Relaxed crystal structures

Cs2CdH4 (I4/mmm), relaxed in r2SCAN+rVV10:
{"group": "I4/mmm", "cell": {"a": 4.353, "c": 14.574}, "sites": [["Cs", "4e", 0, 0, 0.3553], ["Cd", "2a", 0, 0, 0], ["H", "4c", 0, 0.5, 0], ["H", "4e", 0, 0, 0.1331]]}

Na2ZnH4 (I4/mmm), relaxed in r2SCAN+rVV10:
{"group": "I4/mmm", "cell": {"a": 3.587, "c": 11.777}, "sites": [["Na", "4e", 0, 0, 0.3562], ["Zn", "2a", 0, 0, 0], ["H", "4c", 0, 0.5, 0], ["H", "4e", 0, 0, 0.1581]]}

Li2MgH4 (I4/mmm), relaxed in r2SCAN+rVV10:
{"group": "I4/mmm", "cell": {"a": 3.668, "c": 10.675}, "sites": [["Li", "4e", 0, 0, 0.3478], ["Mg", "2a", 0, 0, 0], ["H", "4c", 0, 0.5, 0], ["H", "4e", 0, 0, 0.1785]]}
